Relaxed surfaces of ZnAs2K4 (R-3m)

Miller indices refer to the conventional cell with roughly a = 5.6 Å, c = 26.3 Å. A slab's termination, or an adsorbate's site, needn't be the most stable one. Unless it was free, the lattice is the bulk crystal's, which may come from another functional.

A (0001) slab (4 As, 8 K and 2 Zn atoms), relaxed in r2SCAN+rVV10:
14
Lattice="5.6047 0 0 -2.8024 4.8539 0 0 0 30.9431" pbc="T T F"
K 0 0 7.69
As 0 3.236 8.7
K 2.802 1.618 9.77
Zn 0 3.236 10.984
K 0 0 12.314
As 0 3.236 13.269
K 2.802 1.618 14.371
K 0 3.236 16.572
As 2.802 1.618 17.674
K 0 0 18.629
Zn 2.802 1.618 19.959
K 0 3.236 21.173
As 2.802 1.618 22.243
K 0 0 23.253

A (10-11) slab (6 As, 12 K and 3 Zn atoms), relaxed in r2SCAN+rVV10:
21
Lattice="5.6047 0 0 -2.8024 8.9511 0 0 0 28.7813" pbc="T T F"
K 2.802 1.29 7.628
K 0 5.513 8.496
As 0 2.319 9.079
Zn 0 0.05 9.397
As 2.802 6.782 9.906
K 2.802 3.615 10.594
K 0 8.026 11.369
K 0 1.854 12.489
K 2.802 6.321 13.361
As 2.802 3.111 13.974
Zn 2.802 0.877 14.391
As 0 7.594 14.807
K 0 4.385 15.42
K 2.802 8.852 16.292
K 2.802 2.68 17.413
K 0 7.091 18.187
As 0 3.924 18.875
Zn 0 1.705 19.384
As 2.802 8.387 19.702
K 2.802 5.193 20.285
K 2.802 0.465 21.153

A (1 0 -1 10) slab (10 As, 20 K and 5 Zn atoms), relaxed in r2SCAN+rVV10 with the first 17 atoms held:
35
Lattice="5.6047 0 0 0 18.4196 0 0 0 29.0723" pbc="T T F"
K 0 4.001 12.013
Zn 0 11.258 12.216
K 0 0.095 12.42
As 2.802 16.612 12.532
K 0 14.749 12.57
As 0 10.167 14.221
K 2.802 12.03 14.182
K 2.802 8.264 14.333
Zn 2.802 15.521 14.536
K 2.802 4.359 14.74
K 2.802 0.593 14.89
As 0 2.456 14.851
As 2.802 14.431 16.541
K 0 16.294 16.502
K 0 12.528 16.653
Zn 0 1.365 16.856
K 0 8.622 17.06
K 0 6.293 7.66
K 0 10.032 7.731
As 2.802 8.091 7.882
Zn 2.802 6.86 9.812
K 2.802 14.208 10.071
As 0 12.329 10.202
K 2.802 10.353 10.366
K 0 7.756 11.71
As 2.802 5.819 11.851
As 2.802 6.805 17.221
K 0 4.867 17.362
K 2.802 2.27 18.706
As 0 0.294 18.87
K 2.802 16.835 19.001
Zn 2.802 5.763 19.26
As 2.802 4.532 21.19
K 0 2.591 21.341
K 0 6.33 21.413

A (10-17) slab (8 As, 16 K and 4 Zn atoms), relaxed in r2SCAN+rVV10:
28
Lattice="5.6047 0 0 -2.8024 14.3449 0 0 0 28.6269" pbc="T T F"
K 0 6.379 7.396
As 2.802 8.085 7.927
K 0 10.007 8.161
Zn 2.802 6.602 9.672
K 2.802 9.779 10.873
As 0 11.722 11.049
K 2.802 13.54 11.167
K 0 3.583 11.382
As 2.802 5.382 11.609
K 0 7.26 11.789
Zn 0 10.471 12.956
K 0 13.864 13.711
As 0 1.376 13.817
K 2.802 3.323 14.127
K 2.802 7.189 14.5
As 0 9.136 14.81
K 2.802 10.994 14.916
Zn 0 0.042 15.671
K 0 3.253 16.837
As 2.802 5.131 17.018
K 0 6.929 17.244
K 0 11.317 17.46
As 2.802 13.135 17.577
K 2.802 0.734 17.754
Zn 2.802 3.91 18.955
K 0 0.505 20.466
As 2.802 2.428 20.7
K 0 4.134 21.231

A (0001) slab (6 As, 12 K and 3 Zn atoms), relaxed in r2SCAN+rVV10 with the first 7 atoms held:
21
Lattice="5.6047 0 0 -2.8024 4.8539 0 0 0 39.7468" pbc="T T F"
K 0 3.236 16.584
As 2.802 1.618 17.591
K 0 0 18.515
Zn 2.802 1.618 19.873
K 0 3.236 21.231
As 2.802 1.618 22.156
K 0 0 23.163
K 0 0 7.687
As 0 3.236 8.692
K 2.802 1.618 9.762
Zn 0 3.236 10.976
K 0 0 12.311
As 0 3.236 13.262
K 2.802 1.618 14.322
K 2.802 1.618 25.425
As 0 0 26.485
K 0 3.236 27.436
Zn 0 0 28.771
K 2.802 1.618 29.985
As 0 0 31.054
K 0 3.236 32.059
